Relaxed structures from a DFT study of Mn at the Σ5 (310)[001] symmetric tilt grain boundary in bcc Mo

They can include metastable forms and reference structures, such as a clean host or a free molecule. Learned potentials proposed many of the starting structures, and made any amorphous part.

A bicrystal and its third vector (MnMo129, net moment 3 μB), relaxed in r2SCAN:
130
Lattice="7.8769 4.9818 -0.0043 -7.8769 4.9818 0.0032 -0.0126 -0.003 26.3766" pbc="T T T"
Mo -4.725 4.439 0.002
Mo -1.576 4.44 0.005
Mo 1.574 4.442 -0.001
Mo 4.726 4.442 -0.003
Mo 0 9.422 0.002
Mo -1.992 1.496 1.199
Mo 1.157 1.496 1.195
Mo -3.569 6.476 1.194
Mo -0.417 6.474 1.195
Mo 2.734 6.477 1.195
Mo -3.47 3.492 2.118
Mo -0.32 3.491 2.118
Mo 2.83 3.492 2.113
Mo -1.896 8.473 2.113
Mo 1.255 8.475 2.114
Mo -0.334 0.482 3.119
Mo -5.061 5.464 3.113
Mo -1.91 5.465 3.116
Mo 1.241 5.464 3.11
Mo 4.393 5.463 3.114
Mo -1.901 2.491 4.12
Mo 1.251 2.493 4.117
Mo -3.476 7.473 4.118
Mo -0.325 7.472 4.115
Mo 2.826 7.475 4.117
Mo -6.629 4.479 5.109
Mo -3.478 4.478 5.106
Mo -0.327 4.477 5.105
Mo 2.826 4.477 5.103
Mo 5.976 4.476 5.098
Mo -0.327 1.486 6.102
Mo -5.05 6.468 6.095
Mo -1.901 6.471 6.104
Mo 1.248 6.468 6.09
Mo 4.399 6.469 6.096
Mo -5.054 3.485 7.11
Mo -1.903 3.486 7.105
Mo 1.248 3.485 7.105
Mo 4.399 3.485 7.097
Mo -0.33 8.465 7.096
Mo -6.627 5.477 8.105
Mo -3.479 5.482 8.097
Mo -0.327 5.477 8.093
Mo 2.823 5.479 8.096
Mo 5.974 5.479 8.098
Mo -3.477 2.487 9.084
Mo -0.328 2.485 9.089
Mo 2.824 2.48 9.08
Mo -1.906 7.475 9.113
Mo 1.248 7.458 9.075
Mo -5.058 4.494 10.089
Mo -1.914 4.486 10.088
Mo 1.246 4.487 10.086
Mo 4.387 4.501 10.075
Mo -0.324 9.483 10.062
Mo -1.896 1.455 11.102
Mo 1.255 1.488 11.092
Mo -3.459 6.466 11.092
Mo -0.312 6.454 11.069
Mo 2.829 6.466 11.082
Mo -3.576 3.465 12
Mo -0.421 3.483 11.997
Mo 2.762 3.481 11.985
Mn -1.956 8.452 11.965
Mo 1.127 8.461 11.988
Mo -0.027 0.528 13.194
Mo -4.737 5.512 13.19
Mo -1.593 5.535 13.168
Mo 1.561 5.51 13.188
Mo 4.71 5.516 13.219
Mo -2.749 3.485 14.382
Mo 0.398 3.479 14.379
Mo 3.549 3.471 14.377
Mo -1.192 8.456 14.361
Mo 1.983 8.454 14.37
Mo -1.286 1.481 15.296
Mo 1.869 1.475 15.295
Mo -2.856 6.459 15.299
Mo 0.292 6.469 15.281
Mo 3.45 6.46 15.285
Mo -4.419 4.489 16.297
Mo -1.263 4.489 16.299
Mo 1.885 4.49 16.293
Mo 5.04 4.482 16.289
Mo 0.3 9.464 16.279
Mo -2.852 2.476 17.299
Mo 0.299 2.474 17.299
Mo 3.45 2.476 17.3
Mo -1.277 7.46 17.295
Mo 1.871 7.46 17.297
Mo -6 5.475 18.284
Mo -2.847 5.474 18.283
Mo 0.302 5.475 18.28
Mo 3.453 5.474 18.277
Mo 6.602 5.474 18.279
Mo -4.425 3.483 19.278
Mo -1.274 3.482 19.279
Mo 1.877 3.483 19.276
Mo 5.028 3.482 19.272
Mo 0.303 8.466 19.27
Mo 0.3 1.483 20.287
Mo -4.427 6.464 20.285
Mo -1.275 6.465 20.283
Mo 1.875 6.464 20.283
Mo 5.026 6.465 20.283
Mo -6.001 4.474 21.28
Mo -2.85 4.474 21.28
Mo 0.3 4.474 21.281
Mo 3.45 4.474 21.277
Mo 6.601 4.474 21.273
Mo -1.276 2.488 22.266
Mo 1.874 2.488 22.261
Mo -2.851 7.47 22.262
Mo 0.299 7.47 22.26
Mo 3.45 7.47 22.261
Mo 0.307 0.478 23.263
Mo -4.419 5.461 23.265
Mo -1.268 5.461 23.265
Mo 1.883 5.461 23.264
Mo 5.034 5.461 23.264
Mo -2.858 3.489 24.268
Mo 0.293 3.489 24.27
Mo 3.444 3.489 24.266
Mo -1.282 8.47 24.266
Mo 1.869 8.47 24.264
Mo -1.183 1.49 25.189
Mo 1.969 1.489 25.184
Mo -2.759 6.473 25.184
Mo 0.394 6.475 25.185
Mo 3.544 6.472 25.185

A bicrystal and its third vector (MnMo51, net moment 2.9 μB), relaxed in r2SCAN:
52
Lattice="6.3015 0 -0.0079 -1.5754 4.9818 -0.001 -0.0331 -0.0159 26.3395" pbc="T T T"
Mo 1.577 4.444 -0.001
Mo 4.727 4.445 0.005
Mo 1.162 1.498 1.2
Mo 4.311 1.499 1.196
Mo -0.318 3.495 2.123
Mo 2.833 3.496 2.118
Mo 2.819 0.485 3.114
Mo 5.969 0.487 3.115
Mo 1.252 2.495 4.121
Mo 4.404 2.496 4.117
Mo -0.324 4.48 5.11
Mo 2.829 4.483 5.11
Mo -0.322 1.491 6.112
Mo 2.828 1.488 6.093
Mo 1.249 3.489 7.103
Mo 4.4 3.482 7.102
Mo 1.25 0.501 8.094
Mo 4.4 0.5 8.102
Mo -0.329 2.497 9.118
Mo 2.825 2.481 9.079
Mo 1.252 4.495 10.073
Mo 4.39 4.505 10.071
Mo 1.265 1.447 11.087
Mo 4.421 1.488 11.095
Mn -0.383 3.461 11.937
Mo 2.728 3.477 11.96
Mo -0.048 0.518 13.189
Mo 3.108 0.513 13.165
Mo 3.53 3.448 14.343
Mo 0.348 3.457 14.338
Mo 1.821 1.469 15.247
Mo 4.986 1.449 15.262
Mo 1.837 4.463 16.245
Mo -1.301 4.461 16.27
Mo 0.259 2.454 17.271
Mo 3.407 2.452 17.265
Mo 1.837 0.472 18.243
Mo 4.991 0.47 18.245
Mo 1.838 3.462 19.238
Mo 4.99 3.461 19.241
Mo 3.411 1.461 20.248
Mo 0.26 1.461 20.258
Mo 0.259 4.453 21.248
Mo 3.411 4.454 21.243
Mo 1.835 2.468 22.226
Mo 4.986 2.469 22.227
Mo 0.268 0.459 23.231
Mo 3.418 0.459 23.23
Mo 0.252 3.469 24.238
Mo 3.404 3.468 24.231
Mo 5.079 1.471 25.15
Mo 1.929 1.471 25.151
